Relaxed point defects in W7Mo (Im-3m)

Each is one defect in a periodic cell, named by the atoms that it adds and removes. Nearby atoms may have rearranged, and its site needn't be the most stable one. Unless it was free, the lattice is the bulk crystal's, which may come from another functional.

One Mo vacancy (Mo7W56), relaxed in r2SCAN:
63
Lattice="6.3356 6.3356 -6.3356 6.3356 6.3356 6.3356 6.3356 -6.3356 6.3356" pbc="T T T"
W 4.766 4.766 -4.766
Mo 3.168 3.168 -3.168
W 6.336 3.171 -3.171
W 6.336 6.336 -3.198
W 1.569 1.569 -1.569
W 4.755 1.585 -1.585
W 7.916 1.585 -1.585
W 4.751 4.751 -1.58
W 7.92 4.751 -1.58
W 7.92 7.92 -1.58
W 3.137 0 0
Mo 6.336 0 0
W 9.534 0 0
W 3.165 3.165 0
W 6.336 3.168 0
W 9.507 3.165 0
Mo 6.336 6.336 0
W 9.503 6.336 0
W 9.507 9.507 0
W 1.569 -1.569 1.569
W 4.755 -1.585 1.585
W 7.916 -1.585 1.585
W 1.569 1.569 1.569
W 4.755 1.585 1.585
W 7.916 1.585 1.585
W 11.102 1.569 1.569
W 4.751 4.751 1.58
W 7.92 4.751 1.58
W 11.086 4.755 1.585
W 7.92 7.92 1.58
W 11.086 7.916 1.585
Mo 3.168 -3.168 3.168
W 6.336 -3.171 3.171
W 3.165 0 3.165
W 6.336 0 3.168
W 9.507 0 3.165
Mo 3.168 3.168 3.168
W 6.336 3.171 3.171
Mo 9.503 3.168 3.168
W 12.671 3.165 3.165
W 6.336 6.336 3.198
W 9.5 6.336 3.171
W 12.671 6.336 3.168
W 4.766 -4.766 4.766
W 4.751 -1.58 4.751
W 7.92 -1.58 4.751
W 4.751 1.58 4.751
W 7.92 1.58 4.751
W 11.086 1.585 4.755
W 4.766 4.766 4.766
W 7.905 4.766 4.766
W 11.091 4.751 4.751
W 14.252 4.751 4.751
W 6.336 -3.198 6.336
Mo 6.336 0 6.336
W 9.503 0 6.336
W 6.336 3.198 6.336
W 9.5 3.171 6.336
W 12.671 3.168 6.336
W 7.92 -1.58 7.92
W 7.92 1.58 7.92
W 11.086 1.585 7.916
W 9.507 0 9.507

One W vacancy (Mo8W55), relaxed in r2SCAN:
63
Lattice="6.3356 6.3356 -6.3356 6.3356 6.3356 6.3356 6.3356 -6.3356 6.3356" pbc="T T T"
W 4.756 4.756 -4.751
W 6.35 6.35 -3.178
W 1.582 1.582 -1.556
W 4.747 1.584 -1.579
W 7.92 1.584 -1.584
W 4.752 4.752 -1.584
W 7.92 4.757 -1.589
W 7.922 7.922 -1.612
Mo 0.014 0.014 0.014
W 3.157 0.014 0.014
Mo 6.34 -0.001 -0.001
W 3.154 3.154 0.01
W 6.339 3.169 -0.001
W 9.5 3.169 -0.001
Mo 6.335 6.335 0.004
W 9.505 6.334 0.004
W 9.505 9.505 0.004
W 1.582 -1.556 1.582
W 4.747 -1.579 1.584
W 7.92 -1.584 1.584
W 4.724 1.586 1.586
W 7.92 1.584 1.584
W 11.115 1.582 1.582
W 4.747 4.747 1.583
W 11.092 4.747 1.584
W 7.919 4.752 1.584
W 7.92 7.92 1.584
W 11.087 7.92 1.584
W 3.154 0.01 3.154
W 6.339 -0.001 3.169
W 9.5 -0.001 3.169
Mo 3.153 3.153 3.153
W 6.34 3.169 3.169
Mo 9.499 3.168 3.168
W 12.682 3.154 3.154
W 6.335 6.335 3.163
W 9.505 6.334 3.164
W 12.67 6.339 3.169
Mo 9.504 9.504 3.163
W 12.67 9.5 3.169
W 4.747 1.583 4.747
W 11.092 1.584 4.747
W 14.255 4.747 4.747
W 4.756 -4.751 4.756
W 4.752 -1.584 4.752
W 7.92 -1.589 4.757
W 7.919 1.584 4.752
W 4.752 4.752 4.752
W 7.92 4.756 4.756
W 11.087 4.752 4.752
W 6.35 -3.178 6.35
Mo 6.335 0.004 6.335
W 9.505 0.004 6.334
W 6.335 3.163 6.335
W 9.505 3.164 6.334
W 12.67 3.169 6.339
W 15.835 6.335 6.335
W 7.922 -1.612 7.922
W 7.92 1.584 7.92
W 11.087 1.584 7.92
W 9.505 0.004 9.505
Mo 9.504 3.163 9.504
W 12.67 3.169 9.5
